Relaxed structures from a DFT study of the reaction Cu* + NbF5(g) → [1 Nb in Cu's place, with 4 F adsorbed]* + CuF(g) at a top Cu atom (originally bonded to 1 O) on bare Cu2O(111)

They can include metastable forms and reference structures, such as a clean host or a free molecule. Learned potentials proposed many of the starting structures, and made any amorphous part.

A slab (Cu63F4NbO32), relaxed in r2SCAN+rVV10 with the first 48 atoms held:
100
Lattice="11.9648 0 0 -5.9824 10.3618 0 0 0 27.5" pbc="T T F"
O 3.5 1.739 6
O 9.482 1.739 6
O 0.509 6.92 6
O 6.491 6.92 6
Cu -1.04 2.603 6.627
Cu 4.942 2.603 6.627
Cu -4.031 7.784 6.627
Cu 1.951 7.784 6.627
Cu 3.378 0.077 6.687
Cu 9.361 0.077 6.687
Cu 2.124 2.662 6.716
Cu 8.107 2.662 6.716
Cu 0.387 5.258 6.687
Cu 6.369 5.258 6.687
Cu -0.867 7.843 6.716
Cu 5.116 7.843 6.716
O 0.505 3.472 7.111
O 6.487 3.472 7.111
O -2.486 8.653 7.111
O 3.496 8.653 7.111
Cu -2.011 4.684 7.224
Cu 3.971 4.684 7.224
Cu -5.002 9.865 7.224
Cu 0.98 9.865 7.224
O -0.15 0.395 8.472
O 5.833 0.395 8.472
O -3.141 5.576 8.472
O 2.841 5.576 8.472
Cu 0.05 3.676 8.914
Cu 6.032 3.676 8.914
Cu -2.941 8.857 8.914
Cu 3.041 8.857 8.914
Cu 1.334 1.229 9.211
Cu 4.325 1.218 9.158
Cu 7.316 1.229 9.211
Cu 10.307 1.218 9.158
Cu -1.658 6.41 9.211
Cu 1.334 6.399 9.158
Cu 4.325 6.41 9.211
Cu 7.316 6.399 9.158
Cu 2.772 3.872 9.252
Cu 8.754 3.872 9.252
Cu -0.219 9.053 9.252
Cu 5.763 9.053 9.252
O 2.842 2.11 9.836
O 8.824 2.11 9.836
O -0.149 7.291 9.836
O 5.833 7.291 9.836
O 5.677 3.837 10.721
O -0.175 3.939 10.735
O 2.714 8.901 10.738
O -3.238 8.983 10.752
Cu 5.721 2.125 11.447
Cu -0.22 2.219 11.443
Cu -1.7 4.745 11.431
Cu -3.262 7.252 11.433
Cu 1.255 9.827 11.421
Cu 4.181 9.838 11.405
Cu -4.728 9.896 11.401
Cu -1.735 9.868 11.4
Cu 4.228 4.709 11.517
Cu 7.171 4.671 11.455
Cu 1.309 4.772 11.523
Cu 2.712 7.199 11.522
Cu 2.701 2.04 11.665
Cu 8.813 2.073 11.671
Cu 0.024 7.109 11.665
Cu 5.775 7.254 11.669
O 11.67 0.433 11.941
O 5.752 0.38 12.067
O 8.698 5.509 12.085
O 2.796 5.531 12.262
Cu -1.485 7.968 13.212
O 2.585 1.999 13.501
O 8.834 2.044 13.509
O 5.7 7.266 13.5
Cu -0.293 5.857 13.59
Cu 0.94 8.019 13.598
Cu 11.947 0.001 13.697
Cu 8.66 0.222 13.731
Cu 4.203 2.856 13.687
Cu 7.232 2.907 13.74
Cu 1.082 3.051 13.705
Cu 5.709 5.44 13.67
Cu 4.097 8.173 13.702
Cu 2.77 0.176 13.752
Cu -1.666 3.131 13.767
Cu -4.638 8.113 13.822
Cu -2.972 5.798 13.898
Cu -0.48 10.313 13.852
O 2.49 8.851 14.146
O 5.695 3.72 14.172
O -0.253 4.132 14.234
O -2.932 8.775 14.315
F -5.531 9.724 15.292
O -2.804 6.467 15.605
F -0.963 9.805 15.599
Nb -2.086 8.058 15.983
F -0.405 7.444 16.519
F -2.986 8.702 17.463

A slab (Cu63F4NbO32, net moment 2 μB), relaxed in r2SCAN+rVV10 with the first 48 atoms held:
100
Lattice="11.9648 0 0 -5.9824 10.3618 0 0 0 27.5" pbc="T T F"
O 3.5 1.739 6
O 9.482 1.739 6
O 0.509 6.92 6
O 6.491 6.92 6
Cu -1.04 2.603 6.627
Cu 4.942 2.603 6.627
Cu -4.031 7.784 6.627
Cu 1.951 7.784 6.627
Cu 3.378 0.077 6.687
Cu 9.361 0.077 6.687
Cu 2.124 2.662 6.716
Cu 8.107 2.662 6.716
Cu 0.387 5.258 6.687
Cu 6.369 5.258 6.687
Cu -0.867 7.843 6.716
Cu 5.116 7.843 6.716
O 0.505 3.472 7.111
O 6.487 3.472 7.111
O -2.486 8.653 7.111
O 3.496 8.653 7.111
Cu -2.011 4.684 7.224
Cu 3.971 4.684 7.224
Cu -5.002 9.865 7.224
Cu 0.98 9.865 7.224
O -0.15 0.395 8.472
O 5.833 0.395 8.472
O -3.141 5.576 8.472
O 2.841 5.576 8.472
Cu 0.05 3.676 8.914
Cu 6.032 3.676 8.914
Cu -2.941 8.857 8.914
Cu 3.041 8.857 8.914
Cu 1.334 1.229 9.211
Cu 4.325 1.218 9.158
Cu 7.316 1.229 9.211
Cu 10.307 1.218 9.158
Cu -1.658 6.41 9.211
Cu 1.334 6.399 9.158
Cu 4.325 6.41 9.211
Cu 7.316 6.399 9.158
Cu 2.772 3.872 9.252
Cu 8.754 3.872 9.252
Cu -0.219 9.053 9.252
Cu 5.763 9.053 9.252
O 2.842 2.11 9.836
O 8.824 2.11 9.836
O -0.149 7.291 9.836
O 5.833 7.291 9.836
O 5.68 3.842 10.723
O -0.174 3.938 10.737
O 2.719 8.901 10.739
O -3.239 8.987 10.754
Cu 5.725 2.129 11.444
Cu -0.21 2.216 11.439
Cu -1.696 4.749 11.428
Cu -3.26 7.254 11.434
Cu 1.256 9.821 11.421
Cu 4.185 9.841 11.403
Cu -4.725 9.903 11.404
Cu -1.733 9.871 11.395
Cu 4.231 4.709 11.525
Cu 7.176 4.673 11.458
Cu 1.317 4.766 11.521
Cu 2.716 7.199 11.525
Cu 2.687 2.051 11.664
Cu 8.826 2.081 11.671
Cu 0.032 7.131 11.666
Cu 5.793 7.234 11.669
O 11.672 0.435 11.952
O 5.755 0.383 12.06
O 8.704 5.51 12.089
O 2.798 5.532 12.268
Cu -1.478 7.985 13.212
O 2.566 2.005 13.5
O 8.849 2.048 13.509
O 5.719 7.236 13.5
Cu -0.282 5.881 13.593
Cu 0.96 8.04 13.594
Cu 2.755 0.182 13.749
Cu 8.695 0.223 13.717
Cu 4.196 2.838 13.688
Cu 7.236 2.892 13.734
Cu 1.077 3.076 13.71
Cu 5.717 5.411 13.672
Cu 4.122 8.153 13.693
Cu 5.945 10.323 13.699
Cu -1.663 3.149 13.78
Cu -4.629 8.098 13.833
Cu -0.482 10.329 13.846
Cu -2.953 5.808 13.898
O 2.525 8.853 14.139
O 5.694 3.689 14.174
O -0.255 4.158 14.243
O -2.929 8.787 14.319
F -5.566 9.67 15.294
O -2.785 6.476 15.606
F -0.958 9.824 15.594
Nb -2.071 8.07 15.98
F -0.384 7.465 16.51
F -2.967 8.714 17.462

A slab (Cu63F4NbO32), relaxed in r2SCAN+rVV10 with the first 48 atoms held:
100
Lattice="11.9648 0 0 -5.9824 10.3618 0 0 0 27.5" pbc="T T F"
O 3.5 1.739 6
O 9.482 1.739 6
O 0.509 6.92 6
O 6.491 6.92 6
Cu -1.04 2.603 6.627
Cu 4.942 2.603 6.627
Cu -4.031 7.784 6.627
Cu 1.951 7.784 6.627
Cu 3.378 0.077 6.687
Cu 9.361 0.077 6.687
Cu 2.124 2.662 6.716
Cu 8.107 2.662 6.716
Cu 0.387 5.258 6.687
Cu 6.369 5.258 6.687
Cu -0.867 7.843 6.716
Cu 5.116 7.843 6.716
O 0.505 3.472 7.111
O 6.487 3.472 7.111
O -2.486 8.653 7.111
O 3.496 8.653 7.111
Cu -2.011 4.684 7.224
Cu 3.971 4.684 7.224
Cu -5.002 9.865 7.224
Cu 0.98 9.865 7.224
O -0.15 0.395 8.472
O 5.833 0.395 8.472
O -3.141 5.576 8.472
O 2.841 5.576 8.472
Cu 0.05 3.676 8.914
Cu 6.032 3.676 8.914
Cu -2.941 8.857 8.914
Cu 3.041 8.857 8.914
Cu 1.334 1.229 9.211
Cu 4.325 1.218 9.158
Cu 7.316 1.229 9.211
Cu 10.307 1.218 9.158
Cu -1.658 6.41 9.211
Cu 1.334 6.399 9.158
Cu 4.325 6.41 9.211
Cu 7.316 6.399 9.158
Cu 2.772 3.872 9.252
Cu 8.754 3.872 9.252
Cu -0.219 9.053 9.252
Cu 5.763 9.053 9.252
O 2.842 2.11 9.836
O 8.824 2.11 9.836
O -0.149 7.291 9.836
O 5.833 7.291 9.836
O -0.225 3.922 10.735
O 5.635 3.894 10.707
O -3.177 8.977 10.741
O 2.67 8.958 10.731
Cu -0.198 2.149 11.293
Cu 4.193 9.837 11.339
Cu 5.693 2.186 11.433
Cu 7.15 4.7 11.424
Cu -1.737 4.755 11.439
Cu 4.154 4.752 11.447
Cu -3.246 7.233 11.404
Cu -4.674 9.857 11.416
Cu -1.702 9.919 11.388
Cu 1.21 9.875 11.438
Cu 1.257 4.778 11.501
Cu 2.682 7.26 11.533
Cu 2.553 2.064 11.655
Cu 8.633 2.194 11.677
Cu 0.033 7.085 11.666
Cu 5.715 7.463 11.665
O 11.715 0.374 11.882
O 5.742 0.469 12.114
O 8.663 5.508 12.117
O 2.735 5.57 12.23
Cu -1.467 7.989 13.192
Cu 10.878 1.075 13.432
O 2.294 2.085 13.488
O 8.419 2.325 13.524
O 5.596 7.631 13.5
Cu -0.354 5.845 13.585
Cu 0.929 8.055 13.59
Cu -4.638 8.258 13.639
Cu 2.663 0.289 13.659
Cu 3.845 3.073 13.662
Cu 6.825 3.201 13.728
Cu 5.484 5.799 13.667
Cu 3.969 8.493 13.691
Cu 8.449 0.499 13.816
Cu 0.722 3.023 13.778
Cu 5.351 0.099 13.892
Cu 9.956 3.259 13.929
Cu -3.136 5.977 13.917
O -2.943 8.888 14.039
O 5.288 4.06 14.05
O 2.347 9.109 14.166
O -0.536 4.172 14.361
O -3.06 6.739 15.584
F -1.271 10.108 15.615
F -0.513 7.712 15.717
Nb -2.334 8.316 16.067
F -3.821 9.442 16.446
F -2.066 8.151 17.898

A slab (Cu63F4NbO32), relaxed in r2SCAN+rVV10 with the first 48 atoms held:
100
Lattice="11.9648 0 0 -5.9824 10.3618 0 0 0 27.5" pbc="T T F"
O 3.5 1.739 6
O 9.482 1.739 6
O 0.509 6.92 6
O 6.491 6.92 6
Cu -1.04 2.603 6.627
Cu 4.942 2.603 6.627
Cu -4.031 7.784 6.627
Cu 1.951 7.784 6.627
Cu 3.378 0.077 6.687
Cu 9.361 0.077 6.687
Cu 2.124 2.662 6.716
Cu 8.107 2.662 6.716
Cu 0.387 5.258 6.687
Cu 6.369 5.258 6.687
Cu -0.867 7.843 6.716
Cu 5.116 7.843 6.716
O 0.505 3.472 7.111
O 6.487 3.472 7.111
O -2.486 8.653 7.111
O 3.496 8.653 7.111
Cu -2.011 4.684 7.224
Cu 3.971 4.684 7.224
Cu -5.002 9.865 7.224
Cu 0.98 9.865 7.224
O -0.15 0.395 8.472
O 5.833 0.395 8.472
O -3.141 5.576 8.472
O 2.841 5.576 8.472
Cu 0.05 3.676 8.914
Cu 6.032 3.676 8.914
Cu -2.941 8.857 8.914
Cu 3.041 8.857 8.914
Cu 1.334 1.229 9.211
Cu 4.325 1.218 9.158
Cu 7.316 1.229 9.211
Cu 10.307 1.218 9.158
Cu -1.658 6.41 9.211
Cu 1.334 6.399 9.158
Cu 4.325 6.41 9.211
Cu 7.316 6.399 9.158
Cu 2.772 3.872 9.252
Cu 8.754 3.872 9.252
Cu -0.219 9.053 9.252
Cu 5.763 9.053 9.252
O 2.842 2.11 9.836
O 8.824 2.11 9.836
O -0.149 7.291 9.836
O 5.833 7.291 9.836
O -0.229 3.92 10.734
O 5.634 3.9 10.708
O -3.177 8.973 10.743
O 2.674 8.952 10.733
Cu -0.191 2.142 11.28
Cu 4.197 9.829 11.346
Cu 5.699 2.19 11.426
Cu -1.744 4.747 11.438
Cu 7.146 4.702 11.438
Cu 4.15 4.754 11.447
Cu -3.25 7.229 11.411
Cu -4.668 9.861 11.418
Cu -1.698 9.915 11.385
Cu 1.213 9.869 11.44
Cu 1.252 4.779 11.504
Cu 2.684 7.257 11.542
Cu 2.538 2.074 11.653
Cu 8.649 2.185 11.679
Cu 0.056 7.124 11.668
Cu 5.732 7.442 11.666
O 11.718 0.368 11.887
O 5.745 0.472 12.104
O 8.662 5.504 12.13
O 2.732 5.566 12.235
Cu -1.472 7.988 13.187
Cu 10.888 1.109 13.419
O 2.287 2.092 13.486
O 8.432 2.3 13.529
O 5.627 7.592 13.503
Cu -0.345 5.845 13.564
Cu 0.922 8.059 13.62
Cu -4.617 8.248 13.643
Cu 2.665 0.297 13.654
Cu 3.851 3.053 13.668
Cu 6.832 3.163 13.733
Cu 5.502 5.762 13.678
Cu 3.993 8.444 13.677
Cu 8.473 0.471 13.805
Cu 0.72 3.036 13.78
Cu 5.34 0.147 13.885
Cu 9.953 3.26 13.937
Cu -3.093 5.984 13.925
O -2.933 8.902 14.047
O 5.299 4.025 14.063
O 2.384 9.081 14.154
O -0.542 4.183 14.36
O -2.982 6.753 15.588
F -1.273 10.163 15.612
F -0.448 7.795 15.696
Nb -2.286 8.343 16.069
F -3.791 9.433 16.473
F -1.99 8.174 17.896

A slab (Cu63F4NbO32), relaxed in r2SCAN+rVV10 with the first 48 atoms held:
100
Lattice="11.9648 0 0 -5.9824 10.3618 0 0 0 27.5" pbc="T T F"
O 3.5 1.739 6
O 9.482 1.739 6
O 0.509 6.92 6
O 6.491 6.92 6
Cu -1.04 2.603 6.627
Cu 4.942 2.603 6.627
Cu -4.031 7.784 6.627
Cu 1.951 7.784 6.627
Cu 3.378 0.077 6.687
Cu 9.361 0.077 6.687
Cu 2.124 2.662 6.716
Cu 8.107 2.662 6.716
Cu 0.387 5.258 6.687
Cu 6.369 5.258 6.687
Cu -0.867 7.843 6.716
Cu 5.116 7.843 6.716
O 0.505 3.472 7.111
O 6.487 3.472 7.111
O -2.486 8.653 7.111
O 3.496 8.653 7.111
Cu -2.011 4.684 7.224
Cu 3.971 4.684 7.224
Cu -5.002 9.865 7.224
Cu 0.98 9.865 7.224
O -0.15 0.395 8.472
O 5.833 0.395 8.472
O -3.141 5.576 8.472
O 2.841 5.576 8.472
Cu 0.05 3.676 8.914
Cu 6.032 3.676 8.914
Cu -2.941 8.857 8.914
Cu 3.041 8.857 8.914
Cu 1.334 1.229 9.211
Cu 4.325 1.218 9.158
Cu 7.316 1.229 9.211
Cu 10.307 1.218 9.158
Cu -1.658 6.41 9.211
Cu 1.334 6.399 9.158
Cu 4.325 6.41 9.211
Cu 7.316 6.399 9.158
Cu 2.772 3.872 9.252
Cu 8.754 3.872 9.252
Cu -0.219 9.053 9.252
Cu 5.763 9.053 9.252
O 2.842 2.11 9.836
O 8.824 2.11 9.836
O -0.149 7.291 9.836
O 5.833 7.291 9.836
O -0.31 4.021 10.702
O 5.853 4.001 10.735
O 2.724 8.934 10.737
O -3.203 8.853 10.779
Cu -3.272 6.83 11.201
Cu -0.231 2.277 11.338
Cu -4.666 9.864 11.334
Cu 4.226 9.868 11.345
Cu -1.745 9.955 11.259
Cu 5.776 2.28 11.427
Cu 1.257 4.757 11.431
Cu 2.761 7.199 11.446
Cu 1.265 9.895 11.384
Cu 4.285 4.71 11.479
Cu -1.941 4.76 11.52
Cu 7.468 4.742 11.582
Cu 2.906 2.066 11.654
Cu 8.763 2.232 11.661
Cu -0.504 7.213 11.657
Cu 6.051 7.246 11.651
O -0.218 0.471 11.787
O 5.745 0.492 11.94
O 2.778 5.511 12.123
Cu -2.416 8.247 12.879
Cu -3.198 5.604 13.407
O 2.902 2.001 13.483
O 8.772 2.073 13.496
O -0.558 7.385 13.527
O 5.962 7.384 13.476
Cu 1.155 8.114 13.526
Cu 4.314 8.18 13.523
Cu -0.059 0.155 13.58
Cu 8.739 0.245 13.581
Cu 1.286 2.864 13.612
Cu -1.654 3.057 13.641
Cu -0.366 5.524 13.583
Cu 4.436 3.004 13.673
Cu 7.302 3.144 13.726
Cu 6.034 5.571 13.707
Cu -0.337 10.263 13.683
Cu 3.003 0.243 13.971
O 2.724 8.857 13.982
O -0.12 3.834 14.115
Cu -4.548 8.313 14.119
O 5.82 3.922 14.353
O -2.892 8.93 14.724
O -2.542 6.246 15.099
F -5.701 9.9 15.219
F -0.463 9.441 15.358
Nb -1.613 7.677 15.632
F 0.062 6.925 16.089
F -2.176 7.987 17.367

A slab (Cu63F4NbO32, net moment 2 μB), relaxed in r2SCAN+rVV10 with the first 48 atoms held:
100
Lattice="11.9648 0 0 -5.9824 10.3618 0 0 0 27.5" pbc="T T F"
O 3.5 1.739 6
O 9.482 1.739 6
O 0.509 6.92 6
O 6.491 6.92 6
Cu -1.04 2.603 6.627
Cu 4.942 2.603 6.627
Cu -4.031 7.784 6.627
Cu 1.951 7.784 6.627
Cu 3.378 0.077 6.687
Cu 9.361 0.077 6.687
Cu 2.124 2.662 6.716
Cu 8.107 2.662 6.716
Cu 0.387 5.258 6.687
Cu 6.369 5.258 6.687
Cu -0.867 7.843 6.716
Cu 5.116 7.843 6.716
O 0.505 3.472 7.111
O 6.487 3.472 7.111
O -2.486 8.653 7.111
O 3.496 8.653 7.111
Cu -2.011 4.684 7.224
Cu 3.971 4.684 7.224
Cu -5.002 9.865 7.224
Cu 0.98 9.865 7.224
O -0.15 0.395 8.472
O 5.833 0.395 8.472
O -3.141 5.576 8.472
O 2.841 5.576 8.472
Cu 0.05 3.676 8.914
Cu 6.032 3.676 8.914
Cu -2.941 8.857 8.914
Cu 3.041 8.857 8.914
Cu 1.334 1.229 9.211
Cu 4.325 1.218 9.158
Cu 7.316 1.229 9.211
Cu 10.307 1.218 9.158
Cu -1.658 6.41 9.211
Cu 1.334 6.399 9.158
Cu 4.325 6.41 9.211
Cu 7.316 6.399 9.158
Cu 2.772 3.872 9.252
Cu 8.754 3.872 9.252
Cu -0.219 9.053 9.252
Cu 5.763 9.053 9.252
O 2.842 2.11 9.836
O 8.824 2.11 9.836
O -0.149 7.291 9.836
O 5.833 7.291 9.836
O -0.317 4.024 10.706
O 5.852 4.005 10.735
O 2.737 8.924 10.744
O -3.195 8.843 10.781
Cu -3.28 6.826 11.201
Cu -1.735 9.953 11.249
Cu -0.23 2.281 11.347
Cu -4.659 9.859 11.332
Cu 5.792 2.279 11.417
Cu 1.28 9.886 11.394
Cu 4.234 9.862 11.359
Cu 4.287 4.722 11.475
Cu -1.96 4.762 11.503
Cu 1.237 4.761 11.463
Cu 2.759 7.196 11.468
Cu 7.473 4.743 11.585
Cu 2.901 2.027 11.653
Cu 8.779 2.207 11.663
Cu -0.427 7.25 11.664
Cu 6.008 7.267 11.655
O -0.207 0.473 11.787
O 5.756 0.49 11.929
O 2.771 5.498 12.134
Cu -2.384 8.245 12.858
Cu -3.197 5.625 13.396
O 2.907 1.979 13.48
O 8.798 2.087 13.5
O -0.519 7.396 13.53
O 5.959 7.376 13.482
Cu -0.02 0.158 13.576
Cu 8.759 0.261 13.608
Cu 1.313 2.879 13.584
Cu -1.618 3.054 13.634
Cu -0.305 5.536 13.563
Cu 1.187 8.14 13.558
Cu 4.323 8.191 13.56
Cu 4.447 2.964 13.684
Cu 7.312 3.133 13.735
Cu 6.018 5.563 13.719
Cu -0.331 10.286 13.681
Cu 3 0.215 13.963
O 2.747 8.88 14.033
O -0.086 3.845 14.104
Cu -4.533 8.285 14.104
O 5.821 3.905 14.344
O -2.878 8.898 14.71
O -2.484 6.221 15.079
F -5.648 9.932 15.22
F -0.458 9.458 15.354
Nb -1.58 7.668 15.615
F 0.107 6.945 16.078
F -2.151 7.964 17.35

A slab (Cu63F4NbO32), relaxed in r2SCAN+rVV10 with the first 48 atoms held:
100
Lattice="11.9648 0 0 -5.9824 10.3618 0 0 0 27.5" pbc="T T F"
O 3.5 1.739 6
O 9.482 1.739 6
O 0.509 6.92 6
O 6.491 6.92 6
Cu -1.04 2.603 6.627
Cu 4.942 2.603 6.627
Cu -4.031 7.784 6.627
Cu 1.951 7.784 6.627
Cu 3.378 0.077 6.687
Cu 9.361 0.077 6.687
Cu 2.124 2.662 6.716
Cu 8.107 2.662 6.716
Cu 0.387 5.258 6.687
Cu 6.369 5.258 6.687
Cu -0.867 7.843 6.716
Cu 5.116 7.843 6.716
O 0.505 3.472 7.111
O 6.487 3.472 7.111
O -2.486 8.653 7.111
O 3.496 8.653 7.111
Cu -2.011 4.684 7.224
Cu 3.971 4.684 7.224
Cu -5.002 9.865 7.224
Cu 0.98 9.865 7.224
O -0.15 0.395 8.472
O 5.833 0.395 8.472
O -3.141 5.576 8.472
O 2.841 5.576 8.472
Cu 0.05 3.676 8.914
Cu 6.032 3.676 8.914
Cu -2.941 8.857 8.914
Cu 3.041 8.857 8.914
Cu 1.334 1.229 9.211
Cu 4.325 1.218 9.158
Cu 7.316 1.229 9.211
Cu 10.307 1.218 9.158
Cu -1.658 6.41 9.211
Cu 1.334 6.399 9.158
Cu 4.325 6.41 9.211
Cu 7.316 6.399 9.158
Cu 2.772 3.872 9.252
Cu 8.754 3.872 9.252
Cu -0.219 9.053 9.252
Cu 5.763 9.053 9.252
O 2.842 2.11 9.836
O 8.824 2.11 9.836
O -0.149 7.291 9.836
O 5.833 7.291 9.836
O -0.31 4.02 10.702
O 5.852 4.003 10.734
O 2.723 8.934 10.737
O -3.2 8.852 10.78
Cu -3.274 6.826 11.2
Cu -0.23 2.276 11.338
Cu -4.664 9.862 11.336
Cu 4.225 9.867 11.345
Cu -1.742 9.961 11.255
Cu 5.776 2.282 11.427
Cu 1.257 4.756 11.431
Cu 2.76 7.199 11.447
Cu 1.265 9.897 11.384
Cu 4.283 4.71 11.479
Cu -1.942 4.757 11.52
Cu 7.467 4.74 11.582
Cu 2.906 2.069 11.655
Cu 8.764 2.23 11.661
Cu -0.507 7.215 11.656
Cu 6.048 7.249 11.652
O -0.217 0.47 11.785
O 5.747 0.495 11.94
O 2.777 5.511 12.124
Cu -2.424 8.257 12.87
Cu -3.198 5.601 13.406
O 2.9 2.007 13.483
O 8.773 2.071 13.496
O -0.565 7.389 13.525
O 5.955 7.385 13.477
Cu 1.149 8.115 13.527
Cu 4.307 8.181 13.527
Cu -0.057 0.159 13.578
Cu 8.736 0.243 13.584
Cu 1.284 2.868 13.612
Cu -1.655 3.057 13.64
Cu -0.371 5.528 13.582
Cu 4.437 3.006 13.673
Cu 7.305 3.144 13.725
Cu 6.032 5.572 13.706
Cu -0.34 10.266 13.683
Cu 2.998 0.247 13.969
O 2.717 8.855 13.987
O -0.123 3.839 14.113
Cu -4.555 8.316 14.116
O 5.822 3.923 14.352
O -2.897 8.932 14.719
O -2.548 6.249 15.097
F -5.702 9.909 15.22
F -0.469 9.445 15.358
Nb -1.619 7.681 15.629
F 0.057 6.93 16.085
F -2.183 7.99 17.364

A slab (Cu63F4NbO32, net moment 2 μB), relaxed in r2SCAN+rVV10 with the first 48 atoms held:
100
Lattice="11.9648 0 0 -5.9824 10.3618 0 0 0 27.5" pbc="T T F"
O 3.5 1.739 6
O 9.482 1.739 6
O 0.509 6.92 6
O 6.491 6.92 6
Cu -1.04 2.603 6.627
Cu 4.942 2.603 6.627
Cu -4.031 7.784 6.627
Cu 1.951 7.784 6.627
Cu 3.378 0.077 6.687
Cu 9.361 0.077 6.687
Cu 2.124 2.662 6.716
Cu 8.107 2.662 6.716
Cu 0.387 5.258 6.687
Cu 6.369 5.258 6.687
Cu -0.867 7.843 6.716
Cu 5.116 7.843 6.716
O 0.505 3.472 7.111
O 6.487 3.472 7.111
O -2.486 8.653 7.111
O 3.496 8.653 7.111
Cu -2.011 4.684 7.224
Cu 3.971 4.684 7.224
Cu -5.002 9.865 7.224
Cu 0.98 9.865 7.224
O -0.15 0.395 8.472
O 5.833 0.395 8.472
O -3.141 5.576 8.472
O 2.841 5.576 8.472
Cu 0.05 3.676 8.914
Cu 6.032 3.676 8.914
Cu -2.941 8.857 8.914
Cu 3.041 8.857 8.914
Cu 1.334 1.229 9.211
Cu 4.325 1.218 9.158
Cu 7.316 1.229 9.211
Cu 10.307 1.218 9.158
Cu -1.658 6.41 9.211
Cu 1.334 6.399 9.158
Cu 4.325 6.41 9.211
Cu 7.316 6.399 9.158
Cu 2.772 3.872 9.252
Cu 8.754 3.872 9.252
Cu -0.219 9.053 9.252
Cu 5.763 9.053 9.252
O 2.842 2.11 9.836
O 8.824 2.11 9.836
O -0.149 7.291 9.836
O 5.833 7.291 9.836
O -0.317 4.024 10.706
O 5.851 4.006 10.735
O 2.737 8.924 10.744
O -3.195 8.842 10.782
Cu -3.279 6.823 11.201
Cu -1.734 9.955 11.247
Cu -0.23 2.281 11.347
Cu -4.658 9.858 11.333
Cu 5.792 2.28 11.417
Cu 1.281 9.887 11.394
Cu 4.234 9.862 11.359
Cu 4.287 4.723 11.476
Cu -1.959 4.761 11.503
Cu 1.236 4.759 11.465
Cu 2.758 7.196 11.469
Cu 7.474 4.741 11.584
Cu 2.901 2.03 11.653
Cu 8.78 2.205 11.663
Cu -0.433 7.252 11.663
Cu 6.006 7.269 11.656
O -0.207 0.473 11.787
O 5.756 0.492 11.929
O 2.77 5.499 12.134
Cu -2.391 8.251 12.855
Cu -3.198 5.623 13.395
O 2.905 1.983 13.48
O 8.798 2.085 13.5
O -0.525 7.398 13.529
O 5.958 7.376 13.483
Cu -0.023 0.16 13.577
Cu 8.759 0.258 13.606
Cu 1.311 2.883 13.585
Cu -1.619 3.052 13.634
Cu -0.308 5.538 13.563
Cu 1.182 8.14 13.556
Cu 4.32 8.188 13.557
Cu 4.447 2.967 13.685
Cu 7.313 3.132 13.735
Cu 6.018 5.563 13.719
Cu -0.332 10.285 13.68
Cu 2.998 0.219 13.962
O 2.744 8.877 14.029
O -0.089 3.848 14.105
Cu -4.538 8.292 14.104
O 5.822 3.906 14.345
O -2.881 8.903 14.709
O -2.492 6.223 15.078
F -5.655 9.936 15.222
F -0.461 9.458 15.352
Nb -1.586 7.669 15.612
F 0.101 6.944 16.078
F -2.154 7.966 17.349
